Relaxed structures from a DFT study of GeCl4 adsorbed on fluorinated α-Al2O3(0001), with 15.3 bridging F per nm²

They can include metastable forms and reference structures, such as a clean host or a free molecule. Learned potentials proposed many of the starting structures, and made any amorphous part.

A slab (Al42Cl4F42GeO42), relaxed in r2SCAN+rVV10 with the first 28 atoms held:
131
Lattice="12.5758 0 0 -6.2879 10.891 0 0 0 27" pbc="T T F"
F 10.91 0.639 5
F 1.387 1.123 5.001
F 3.873 1.349 5.001
F 6.419 2.195 5.001
F 9.472 2.679 5
F -0.618 2.905 5
F 1.928 3.751 5
F 4.981 4.235 5
F 7.466 4.461 5
F -2.563 5.307 5
F 0.489 5.791 5
F 2.975 6.017 5
F 5.521 6.863 5
F -4.002 7.347 5
F -1.516 7.573 5
F 1.03 8.419 5.001
F 4.082 8.903 5
F 6.568 9.129 5
F -3.462 9.975 5
F -0.409 10.459 5
F 2.077 10.684 5
Al 5.391 1.038 5.824
Al 0.899 2.593 5.824
Al 8.984 4.149 5.824
Al 4.492 5.705 5.824
Al 0.001 7.261 5.824
Al -4.49 8.817 5.824
Al 3.594 10.373 5.824
Al 2.696 0.519 6.153
Al 10.78 2.075 6.153
Al 6.289 3.631 6.153
Al 1.797 5.186 6.153
Al -2.694 6.742 6.152
Al 5.39 8.298 6.152
Al 0.899 9.854 6.153
O 4.28 0.076 7.066
O 6.779 0.556 7.066
O 9.605 0.924 7.066
O -0.212 1.632 7.066
O 2.287 2.112 7.067
O 5.113 2.48 7.067
O 7.873 3.188 7.066
O 10.371 3.668 7.066
O 0.622 4.035 7.066
O 3.381 4.744 7.066
O 5.88 5.224 7.066
O 8.706 5.592 7.066
O -1.11 6.299 7.066
O 1.389 6.779 7.066
O 4.215 7.147 7.066
O 6.975 7.856 7.066
O -3.103 8.336 7.066
O -0.276 8.704 7.066
O 2.483 9.412 7.066
O 4.982 9.892 7.066
O -4.767 10.259 7.066
Al 0.001 0 7.881
Al 8.085 1.556 7.882
Al 3.594 3.112 7.883
Al -0.897 4.667 7.882
Al 7.187 6.224 7.881
Al 2.696 7.779 7.881
Al -1.795 9.336 7.881
Al 5.39 1.038 8.427
Al 0.9 2.593 8.427
Al 8.983 4.149 8.426
Al 4.492 5.705 8.426
Al 0.001 7.261 8.426
Al -4.49 8.818 8.426
Al 3.594 10.373 8.425
O 8.362 0.113 9.242
O 11.189 0.482 9.242
O 1.113 0.961 9.243
O 3.87 1.669 9.243
O 6.697 2.039 9.243
O 9.197 2.517 9.242
O -0.621 3.224 9.242
O 2.206 3.594 9.243
O 4.706 4.073 9.243
O 7.463 4.78 9.243
O -2.285 5.149 9.241
O 0.214 5.629 9.243
O 2.972 6.336 9.243
O 5.798 6.706 9.242
O 8.298 7.185 9.24
O -1.519 7.893 9.24
O 1.308 8.262 9.242
O 3.807 8.741 9.242
O 6.565 9.448 9.242
O -3.184 9.818 9.243
O -0.684 10.297 9.242
Al 2.696 0.518 10.165
Al 10.78 2.074 10.162
Al 6.289 3.631 10.165
Al 1.797 5.186 10.165
Al -2.694 6.742 10.158
Al 5.389 8.299 10.161
Al 0.9 9.855 10.161
Al 0.001 0 10.477
Al 8.085 1.557 10.477
Al 3.594 3.112 10.478
Al -0.898 4.668 10.478
Al 7.187 6.224 10.477
Al 2.695 7.779 10.477
Al -1.795 9.335 10.478
F 7.057 0.401 11.311
F 9.6 1.243 11.312
F -0.486 1.468 11.312
F 2.566 1.956 11.313
F 5.109 2.799 11.313
F 7.6 3.025 11.313
F -1.927 3.511 11.309
F 0.616 4.355 11.313
F 3.107 4.58 11.312
F 6.159 5.07 11.313
F 8.704 5.909 11.307
F -1.383 6.14 11.307
F 1.666 6.625 11.312
F 4.21 7.467 11.311
F 6.7 7.695 11.307
F -2.827 8.179 11.306
F -0.278 9.022 11.307
F 2.21 9.248 11.311
F 5.26 9.736 11.312
F -4.773 10.577 11.313
F -2.281 10.802 11.313
Cl 8.07 7.664 14.216
Cl -1.057 7.917 14.231
Cl -2.563 4.804 14.252
Ge -2.712 6.802 14.934
Cl -2.723 6.822 17.049

A slab (Al42Cl4F42GeO42), relaxed in r2SCAN+rVV10 with the first 28 atoms held:
131
Lattice="12.5758 0 0 -6.2879 10.891 0 0 0 27" pbc="T T F"
F 10.91 0.639 5
F 1.387 1.123 5.001
F 3.873 1.349 5.001
F 6.419 2.195 5.001
F 9.472 2.679 5
F -0.618 2.905 5
F 1.928 3.751 5
F 4.981 4.235 5
F 7.466 4.461 5
F -2.563 5.307 5
F 0.489 5.791 5
F 2.975 6.017 5
F 5.521 6.863 5
F -4.002 7.347 5
F -1.516 7.573 5
F 1.03 8.419 5.001
F 4.082 8.903 5
F 6.568 9.129 5
F -3.462 9.975 5
F -0.409 10.459 5
F 2.077 10.684 5
Al 5.391 1.038 5.824
Al 0.899 2.593 5.824
Al 8.984 4.149 5.824
Al 4.492 5.705 5.824
Al 0.001 7.261 5.824
Al -4.49 8.817 5.824
Al 3.594 10.373 5.824
Al 2.696 0.519 6.153
Al 10.78 2.075 6.153
Al 6.289 3.631 6.153
Al 1.797 5.186 6.152
Al -2.694 6.742 6.152
Al 5.391 8.298 6.152
Al 0.899 9.854 6.152
O 4.28 0.076 7.066
O 6.779 0.556 7.066
O 9.605 0.924 7.066
O -0.212 1.632 7.066
O 2.287 2.112 7.066
O 5.113 2.48 7.066
O 7.873 3.188 7.066
O 10.371 3.668 7.066
O 0.622 4.036 7.066
O 3.382 4.744 7.066
O 5.88 5.224 7.066
O 8.707 5.592 7.066
O -1.11 6.3 7.066
O 1.389 6.78 7.066
O 4.215 7.148 7.066
O 6.975 7.856 7.066
O -3.103 8.336 7.065
O -0.276 8.704 7.066
O 2.483 9.412 7.066
O 4.982 9.891 7.066
O -4.768 10.259 7.066
Al 0.001 0 7.881
Al 8.085 1.556 7.881
Al 3.594 3.112 7.881
Al -0.898 4.668 7.882
Al 7.188 6.224 7.881
Al 2.696 7.78 7.881
Al -1.796 9.335 7.88
Al 5.39 1.037 8.425
Al 0.899 2.594 8.426
Al 8.984 4.149 8.426
Al 4.493 5.705 8.426
Al 0.001 7.261 8.425
Al -4.491 8.817 8.426
Al 3.594 10.372 8.426
O 8.362 0.112 9.243
O 11.188 0.483 9.243
O 1.112 0.962 9.242
O 3.871 1.668 9.242
O 6.697 2.038 9.241
O 9.197 2.517 9.242
O -0.621 3.225 9.242
O 2.207 3.594 9.24
O 4.706 4.073 9.242
O 7.464 4.78 9.242
O -2.285 5.15 9.242
O 0.214 5.63 9.243
O 2.973 6.336 9.242
O 5.799 6.706 9.243
O 8.298 7.184 9.24
O -1.519 7.893 9.24
O 1.308 8.261 9.242
O 3.808 8.74 9.243
O 6.565 9.448 9.243
O -3.184 9.819 9.24
O -0.684 10.296 9.242
Al 2.695 0.519 10.162
Al 10.78 2.075 10.164
Al 6.288 3.63 10.162
Al 1.799 5.187 10.161
Al -2.694 6.744 10.159
Al 5.391 8.298 10.164
Al 0.899 9.853 10.164
Al 0 0.001 10.477
Al 8.085 1.554 10.475
Al 3.594 3.112 10.476
Al -0.897 4.669 10.479
Al 7.187 6.223 10.478
Al 2.696 7.779 10.477
Al -1.795 9.337 10.474
F 7.056 0.4 11.311
F 9.599 1.244 11.312
F -0.486 1.469 11.312
F 2.565 1.957 11.311
F 5.108 2.799 11.311
F 7.597 3.021 11.309
F -1.928 3.514 11.31
F 0.622 4.349 11.304
F 3.109 4.58 11.31
F 6.161 5.067 11.313
F 8.704 5.91 11.309
F -1.385 6.14 11.31
F 1.667 6.623 11.311
F 4.21 7.466 11.312
F 6.702 7.692 11.312
F -2.831 8.184 11.302
F -0.283 9.021 11.311
F 2.209 9.247 11.312
F 5.261 9.736 11.312
F -4.773 10.579 11.311
F -2.282 10.804 11.311
Cl 8.631 3.99 14.142
Cl -0.571 4.711 14.271
Cl -2.902 7.268 14.397
Ge -2.488 5.276 14.971
Cl -2.531 5.127 17.08

A slab (Al42Cl4F42GeO42), relaxed in r2SCAN+rVV10 with the first 28 atoms held:
131
Lattice="12.5758 0 0 -6.2879 10.891 0 0 0 27" pbc="T T F"
F 10.91 0.639 5
F 1.387 1.123 5.001
F 3.873 1.349 5.001
F 6.419 2.195 5.001
F 9.472 2.679 5
F -0.618 2.905 5
F 1.928 3.751 5
F 4.981 4.235 5
F 7.466 4.461 5
F -2.563 5.307 5
F 0.489 5.791 5
F 2.975 6.017 5
F 5.521 6.863 5
F -4.002 7.347 5
F -1.516 7.573 5
F 1.03 8.419 5.001
F 4.082 8.903 5
F 6.568 9.129 5
F -3.462 9.975 5
F -0.409 10.459 5
F 2.077 10.684 5
Al 5.391 1.038 5.824
Al 0.899 2.593 5.824
Al 8.984 4.149 5.824
Al 4.492 5.705 5.824
Al 0.001 7.261 5.824
Al -4.49 8.817 5.824
Al 3.594 10.373 5.824
Al 2.696 0.519 6.153
Al 10.78 2.075 6.152
Al 6.289 3.631 6.153
Al 1.797 5.186 6.152
Al -2.694 6.742 6.152
Al 5.39 8.298 6.152
Al 0.899 9.854 6.153
O 4.28 0.076 7.066
O 6.779 0.556 7.066
O 9.605 0.924 7.066
O -0.211 1.632 7.066
O 2.287 2.112 7.066
O 5.114 2.48 7.066
O 7.873 3.188 7.066
O 10.371 3.668 7.066
O 0.622 4.036 7.065
O 3.382 4.744 7.066
O 5.88 5.224 7.066
O 8.706 5.592 7.066
O -1.11 6.3 7.065
O 1.389 6.78 7.066
O 4.215 7.147 7.066
O 6.975 7.856 7.066
O -3.103 8.335 7.065
O -0.276 8.703 7.065
O 2.483 9.412 7.066
O 4.982 9.891 7.066
O -4.768 10.259 7.066
Al 0.001 0 7.883
Al 8.085 1.556 7.881
Al 3.594 3.112 7.881
Al -0.897 4.668 7.88
Al 7.187 6.224 7.881
Al 2.696 7.779 7.881
Al -1.795 9.335 7.88
Al 5.391 1.037 8.425
Al 0.899 2.593 8.426
Al 8.983 4.15 8.425
Al 4.492 5.705 8.426
Al 0.001 7.261 8.425
Al -4.491 8.817 8.426
Al 3.594 10.372 8.426
O 8.362 0.113 9.242
O 11.188 0.482 9.241
O 1.113 0.96 9.242
O 3.871 1.669 9.241
O 6.697 2.038 9.243
O 9.196 2.517 9.241
O -0.622 3.226 9.239
O 2.206 3.595 9.241
O 4.706 4.073 9.243
O 7.463 4.78 9.243
O -2.286 5.151 9.241
O 0.214 5.629 9.242
O 2.972 6.336 9.242
O 5.799 6.706 9.242
O 8.299 7.184 9.241
O -1.519 7.892 9.24
O 1.308 8.262 9.242
O 3.807 8.74 9.242
O 6.566 9.448 9.244
O -3.184 9.818 9.241
O -0.683 10.296 9.241
Al 2.696 0.519 10.161
Al 10.78 2.076 10.159
Al 6.288 3.63 10.164
Al 1.797 5.186 10.163
Al -2.694 6.742 10.16
Al 5.39 8.299 10.163
Al 0.899 9.854 10.163
Al 0 0.001 10.48
Al 8.086 1.556 10.477
Al 3.593 3.112 10.476
Al -0.898 4.668 10.476
Al 7.186 6.224 10.476
Al 2.696 7.779 10.477
Al -1.795 9.336 10.475
F 7.057 0.401 11.312
F 9.601 1.243 11.311
F -0.484 1.477 11.302
F 2.561 1.958 11.306
F 5.107 2.798 11.313
F 7.599 3.024 11.312
F -1.928 3.514 11.309
F 0.617 4.354 11.31
F 3.107 4.58 11.311
F 6.159 5.069 11.312
F 8.701 5.913 11.313
F -1.384 6.136 11.31
F 1.666 6.625 11.311
F 4.21 7.466 11.311
F 6.7 7.692 11.31
F -2.823 8.179 11.305
F -0.281 9.022 11.311
F 2.21 9.248 11.311
F 5.257 9.737 11.31
F -4.771 10.579 11.315
F -2.281 10.804 11.307
Cl -4.229 8.572 14.169
Cl -0.152 0.335 14.293
Cl 3.254 0.914 14.423
Ge -4.585 10.486 14.994
Cl -4.645 10.348 17.103
